Relaxed surfaces of Ga3Li3Tl2K4F18 (Immm)

Miller indices refer to the conventional cell with roughly a = 5.7 Å, b = 5.7 Å, c = 24.1 Å. A slab's termination, or an adsorbate's site, needn't be the most stable one. Unless it was free, the lattice is the bulk crystal's, which may come from another functional.

A (103) slab (54 F, 9 Ga, 12 K, 9 Li and 6 Tl atoms), relaxed in r2SCAN with the first 33 atoms held:
90
Lattice="5.6714 0 0 -2.8357 14.7523 0 0 0 29.4267" pbc="T T F"
Li 0 3.33 12.448
Li 2.836 8.151 12.38
Li 0 13.117 12.414
Tl 0 0.023 13.584
K 2.836 4.93 13.577
F 0 4.974 13.608
F -1.332 7.301 13.582
F 1.332 7.301 13.582
K 0 9.818 13.556
F 2.836 9.922 13.629
F 2.836 0.125 13.657
F 1.503 2.482 13.652
F 4.168 2.482 13.652
F -1.454 12.241 13.654
F 1.454 12.241 13.654
Ga 0 6.526 14.704
Ga 2.836 11.481 14.73
Ga 2.836 1.684 14.757
F 1.332 5.729 15.809
F 4.339 5.729 15.809
F 0 8.085 15.804
F -1.454 10.722 15.807
F 1.454 10.722 15.807
F 2.836 13.041 15.831
F 1.503 0.91 15.878
F 4.168 0.91 15.878
F 2.836 3.236 15.852
K 0 3.281 15.884
Tl 2.836 8.187 15.876
K 0 13.145 15.905
Li 2.836 4.88 17.013
Li 0 9.846 17.047
Li 0 0.059 17.081
Li 2.836 1.661 8.385
Li 0 6.523 8.432
F 1.358 0.837 8.841
F 4.314 0.837 8.841
Tl 0 3.244 8.876
F 2.836 3.384 8.914
F 1.518 5.743 8.911
F 4.154 5.743 8.911
K 0 12.875 8.931
F 2.836 13.284 8.882
F 0 8.176 8.956
K 2.836 8.396 8.996
F -1.322 10.511 9.007
F 1.322 10.511 9.007
Ga 0 0.002 9.963
Ga 2.836 4.949 10.036
Ga 0 9.782 10.079
F 0 1.659 10.952
F -1.428 14.09 11.045
F 1.428 14.09 11.045
F 1.473 4.138 11.074
F 4.198 4.138 11.074
F 2.836 6.463 11.132
F -1.327 8.932 11.161
F 1.327 8.932 11.161
F 0 11.344 11.203
Tl 2.836 11.477 11.224
K 2.836 1.622 11.431
K 0 6.58 11.424
K 2.836 1.687 18.141
F 0 1.719 18.18
F 1.354 4 18.177
F 4.317 4 18.177
F 2.836 6.59 18.218
F -1.459 8.933 18.179
F 1.459 8.933 18.179
F 0 11.639 18.193
F -1.314 14.036 18.221
F 1.314 14.036 18.221
K 0 6.536 18.331
Tl 2.836 11.478 18.4
Ga 0 3.263 19.315
Ga 2.836 8.205 19.328
Ga 0 13.183 19.347
F 1.323 2.387 20.388
F 4.348 2.387 20.388
F 0 4.756 20.372
F 1.495 7.418 20.362
F 4.176 7.418 20.362
F 2.836 9.747 20.358
F -1.329 12.455 20.401
F 1.329 12.455 20.401
K 2.836 14.627 20.431
F 2.836 0.029 20.454
K 0 9.848 20.529
Tl 2.836 5.246 20.783
Li 2.836 1.718 21.002

A (100) slab (72 F, 12 Ga, 16 K, 12 Li and 8 Tl atoms), relaxed in r2SCAN with the first 48 atoms held:
120
Lattice="5.6714 0 0 0 24.104 0 0 0 26.7926" pbc="T T F"
Li 2.836 0 11.978
Tl 0 2.03 11.978
F 2.836 2.155 11.978
Ga 2.836 4.064 11.978
K 0 6.018 11.978
F 2.836 5.963 11.978
Li 2.836 7.976 11.978
K 0 10.016 11.978
F 2.836 10.143 11.978
Ga 2.836 12.052 11.978
F 2.836 13.961 11.978
K 0 14.088 11.978
Li 2.836 16.128 11.978
K 0 18.086 11.978
F 2.836 18.141 11.978
Ga 2.836 20.04 11.978
F 2.836 21.949 11.978
Tl 0 22.074 11.978
F 1.503 4.077 13.341
F 4.168 4.077 13.341
F 1.454 12.052 13.296
F 4.217 12.052 13.296
F 1.503 20.027 13.341
F 4.168 20.027 13.341
F 1.381 0 13.497
F 4.29 0 13.497
F 1.332 7.975 13.452
F 4.339 7.975 13.452
F 1.332 16.13 13.452
F 4.339 16.13 13.452
Ga 0 0 14.814
F 0 1.909 14.814
K 2.836 2.036 14.814
Li 0 4.076 14.814
K 2.836 6.034 14.814
F 0 6.089 14.814
Ga 0 7.988 14.814
F 0 9.897 14.814
Tl 2.836 10.022 14.814
Li 0 12.052 14.814
Tl 2.836 14.082 14.814
F 0 14.207 14.814
Ga 0 16.116 14.814
F 0 18.015 14.814
K 2.836 18.07 14.814
Li 0 20.028 14.814
K 2.836 22.068 14.814
F 0 22.195 14.814
F 1.388 0 7.909
F 4.284 0 7.909
F 1.378 8.008 7.953
F 4.293 8.008 7.953
F 1.378 16.096 7.953
F 4.293 16.096 7.953
Tl 2.836 9.965 8.669
Tl 2.836 14.139 8.669
Ga 0 0 9.083
K 2.836 1.828 9.07
K 2.836 6.197 9.145
K 2.836 17.907 9.145
K 2.836 22.276 9.07
F 0 2.01 9.161
F 0 6.028 9.232
Ga 0 8.012 9.179
F 0 9.978 9.247
F 0 14.126 9.247
Ga 0 16.092 9.179
F 0 18.076 9.232
F 0 22.094 9.161
Li 0 4.025 9.554
Li 0 12.052 9.589
Li 0 20.08 9.554
F 1.343 0 10.499
F 4.328 0 10.499
F 1.543 4.083 10.568
F 4.128 4.083 10.568
F 1.332 7.998 10.566
F 4.34 7.998 10.566
F 1.332 16.106 10.566
F 4.34 16.106 10.566
F 1.543 20.021 10.568
F 4.128 20.021 10.568
F 1.476 12.052 10.656
F 4.195 12.052 10.656
F 1.359 0 16.137
F 4.312 0 16.137
F 1.504 4.054 16.227
F 4.167 4.054 16.227
F 1.292 7.969 16.224
F 4.379 7.969 16.224
F 1.292 16.135 16.224
F 4.379 16.135 16.224
F 1.504 20.05 16.227
F 4.167 20.05 16.227
F 1.492 12.052 16.293
F 4.179 12.052 16.293
Li 2.836 0 17.204
Li 2.836 8.028 17.238
Li 2.836 16.077 17.238
F 2.836 2.074 17.546
F 2.836 22.03 17.546
Ga 2.836 4.04 17.614
K 0 5.855 17.647
F 2.836 6.024 17.561
F 2.836 10.042 17.631
F 2.836 14.062 17.631
F 2.836 18.08 17.561
K 0 18.249 17.647
Ga 2.836 20.064 17.614
K 0 10.224 17.722
Ga 2.836 12.052 17.71
K 0 13.88 17.722
Tl 0 2.087 18.124
Tl 0 22.017 18.124
F 1.458 4.044 18.84
F 4.214 4.044 18.84
F 1.458 20.06 18.84
F 4.214 20.06 18.84
F 1.448 12.052 18.884
F 4.224 12.052 18.884

A (013) slab (54 F, 9 Ga, 12 K, 9 Li and 6 Tl atoms), relaxed in r2SCAN with the first 33 atoms held:
90
Lattice="5.6717 0 0 2.8359 14.752 0 0 0 29.4262" pbc="T T F"
Li 2.836 1.635 12.413
Li 5.672 6.601 12.379
Li 2.836 11.422 12.447
F 1.318 2.474 13.602
F 4.354 2.474 13.602
F 5.672 4.83 13.629
Tl 2.836 4.929 13.559
F 1.473 7.469 13.607
F 4.198 7.469 13.607
F 2.836 9.777 13.608
K 5.672 9.836 13.567
K 2.836 14.724 13.588
F 4.309 12.288 13.676
F 7.034 12.288 13.676
F 5.672 14.626 13.656
Ga 5.672 3.271 14.73
Ga 2.836 8.226 14.703
Ga 5.672 13.067 14.757
F 5.672 1.711 15.831
F 2.836 6.667 15.804
F 4.198 9.005 15.784
F 7.145 9.005 15.784
Tl 2.836 1.612 15.901
F 1.318 4.067 15.859
F 4.354 4.067 15.859
K 5.672 6.569 15.872
K 2.836 11.457 15.893
F 5.672 11.516 15.852
F 4.309 13.824 15.853
F 7.034 13.824 15.853
Li 2.836 4.906 17.047
Li 5.672 9.871 17.013
Li 2.836 14.692 17.081
Li 2.836 8.215 8.412
Li 5.672 13.127 8.572
Tl 2.836 1.934 8.697
F 4.325 9.065 8.839
F 7.019 9.065 8.839
F 2.836 6.561 8.935
F 5.672 11.342 8.862
F 4.127 13.868 8.934
F 7.216 13.868 8.934
F 5.672 1.51 9.023
F 1.503 4.225 8.973
F 4.168 4.225 8.973
K 5.672 6.354 8.953
K 2.836 11.494 9.079
Ga 5.672 9.794 9.992
Ga 0 0 10.061
Ga 2.836 4.949 10.051
F 5.672 8.225 11.024
F 2.836 3.323 11.075
F 1.481 5.775 11.103
F 4.19 5.775 11.103
F 4.303 10.52 11.079
F 7.041 10.52 11.079
F 1.359 0.73 11.178
F 4.313 0.73 11.178
K 5.672 3.267 11.223
F 2.836 13.164 11.167
K 2.836 8.145 11.42
Tl 5.672 13.156 11.468
F 1.34 5.728 18.138
F 4.332 5.728 18.138
K 5.672 13.124 18.139
F 1.5 0.774 18.216
F 4.171 0.774 18.216
F 2.836 3.144 18.162
F 5.672 8.094 18.158
F 4.218 10.836 18.239
F 7.126 10.836 18.239
K 5.672 3.284 18.33
F 2.836 13.092 18.263
Tl 2.836 8.164 18.389
Ga 2.836 1.629 19.337
Ga 5.672 6.488 19.304
Ga 2.836 11.534 19.368
F 5.672 4.952 20.331
F 4.344 7.296 20.345
F 7 7.296 20.345
F 2.836 0.016 20.427
K 5.672 0.193 20.438
F 1.484 2.33 20.359
F 4.188 2.33 20.359
K 5.672 9.612 20.448
F 2.836 10.053 20.444
F 4.182 12.365 20.465
F 7.162 12.365 20.465
Tl 2.836 4.912 20.787
Li 5.672 13.118 21.03

A (001) slab (36 F, 6 Ga, 8 K, 6 Li and 4 Tl atoms), relaxed in r2SCAN with the first 28 atoms held:
60
Lattice="8.0208 0 0 -0.0004 8.0208 0 0 0 27.6179" pbc="T T F"
F 4.01 0 11.725
F 0 4.01 11.725
Tl 2.005 2.005 11.847
Tl 6.015 6.016 11.847
K 6.015 2.005 11.853
K 2.005 6.016 11.853
F 0 0 11.972
F 4.01 4.01 11.972
Ga 0 0 13.88
Li 4.01 0 13.893
F 6.115 0.021 13.894
F 7.999 1.906 13.894
F 4.032 2.105 13.894
Li 0 4.01 13.893
F 2.105 4.032 13.894
Ga 4.01 4.01 13.88
F 5.916 3.989 13.894
F 3.989 5.916 13.894
F 0.021 6.115 13.894
F 1.905 8 13.894
F 0 0 15.779
K 2.005 2.005 15.834
F 4.01 4.01 15.779
K 6.015 6.016 15.834
F 4.01 0 15.905
K 6.015 2.005 15.851
F 0 4.01 15.905
K 2.005 6.016 15.851
F 4.166 0.084 7.955
K 6.015 2.005 8.015
F 7.865 3.927 7.955
Tl 6.015 6.016 7.98
Ga 3.963 0.023 9.79
F 5.971 0.002 9.801
Ga 0.047 3.988 9.79
F 6.06 4.008 9.801
F 7.973 5.92 9.793
F 4.058 6.112 9.793
F 4.09 1.942 9.869
F 7.941 2.068 9.869
F 1.923 4.039 9.881
F 2.087 7.993 9.881
Li 0.163 0.03 10.082
Li 3.848 3.981 10.082
Li 3.824 4.04 17.604
Li 0.186 7.991 17.604
F 1.913 4.011 17.738
F 2.097 8.02 17.738
F 5.961 0.016 17.816
F 4.079 1.909 17.823
F 7.952 2.102 17.823
Ga 0.041 4.033 17.837
F 6.07 3.995 17.816
F 7.961 5.952 17.759
F 4.069 6.079 17.759
Ga 3.969 7.998 17.837
Tl 6.015 2.005 19.65
K 6.015 6.016 19.6
F 7.862 4.091 19.676
F 4.168 7.94 19.676

A (112) slab (54 F, 9 Ga, 12 K, 9 Li and 6 Tl atoms), relaxed in r2SCAN:
90
Lattice="8.0208 0 0 0.0002 12.7018 0 0 0 26.9359" pbc="T T F"
F 7.921 6 7.744
F 4.02 12.292 7.957
Tl 5.8 1.467 8.324
F 1.804 7.637 8.398
F 6.059 7.642 8.462
K 2.086 1.324 8.561
Ga 7.958 7.601 8.582
Li 4.186 7.959 8.685
F 7.921 9.408 8.946
F 4.009 3.123 8.98
F 4.099 9.706 9.117
F 0.072 3.147 9.161
K 1.981 5.031 9.54
K 6.031 4.991 9.552
Ga 4.068 11.508 9.64
F 2.143 11.547 9.69
F 5.98 11.559 9.71
Li 7.913 11.377 9.865
F 4.089 0.621 10.342
F 0.003 0.742 10.297
F 4.019 6.865 10.257
F 7.941 6.954 10.323
Li 4.021 2.63 10.845
F 6.118 2.552 10.906
Ga 8.019 2.551 10.943
Tl 2.021 8.973 10.862
F 1.905 2.577 10.976
K 6.01 8.936 10.978
F 8.001 4.357 11.549
F 4.006 4.502 11.509
F 4.101 10.893 11.482
F 7.955 10.773 11.661
F 2.097 6.283 12.103
Ga 3.993 6.296 12.108
F 5.888 6.295 12.098
Tl 2.061 0.049 12.235
Li 0.006 6.276 12.173
K 5.996 0.064 12.257
F 3.997 8.118 12.688
F 7.966 1.966 12.754
F 0.005 8.375 12.865
F 4.059 1.945 13.026
F 6.107 10.178 13.447
K 2.019 3.803 13.469
K 6.001 3.834 13.467
Ga 0 10.169 13.468
F 1.913 10.161 13.489
Li 4.01 10.169 13.468
F 3.961 5.692 13.91
F 8.016 11.964 14.071
F 0.054 5.671 14.182
F 4.024 12.221 14.248
K 2.024 7.573 14.679
Tl 5.959 7.588 14.701
F 2.132 1.342 14.838
Ga 4.027 1.341 14.828
F 5.923 1.354 14.833
Li 8.014 1.361 14.763
F 0.065 9.565 15.275
F 4.014 3.135 15.427
F 0.019 3.28 15.387
F 3.92 9.446 15.454
Ga 0.001 5.086 15.993
F 1.902 5.085 16.03
F 6.115 5.06 15.96
K 2.01 11.403 15.958
Li 3.999 5.007 16.09
Tl 5.999 11.365 16.074
F 0.079 0.682 16.613
F 8.018 6.895 16.639
F 3.932 7.016 16.594
F 4.001 0.771 16.679
Li 0.107 8.962 17.07
F 2.04 8.78 17.226
F 5.877 8.792 17.246
Ga 3.952 8.831 17.296
K 1.989 2.646 17.384
K 6.039 2.606 17.396
F 7.949 4.49 17.775
F 3.921 10.632 17.819
F 4.011 4.514 17.956
F 0.099 10.931 17.989
Li 3.835 12.38 18.251
Ga 0.062 0.036 18.354
K 5.934 6.313 18.375
F 6.216 -0.001 18.538
F 1.961 12.697 18.474
Tl 2.22 6.17 18.612
F 4 8.047 18.979
F 0.099 1.637 19.192
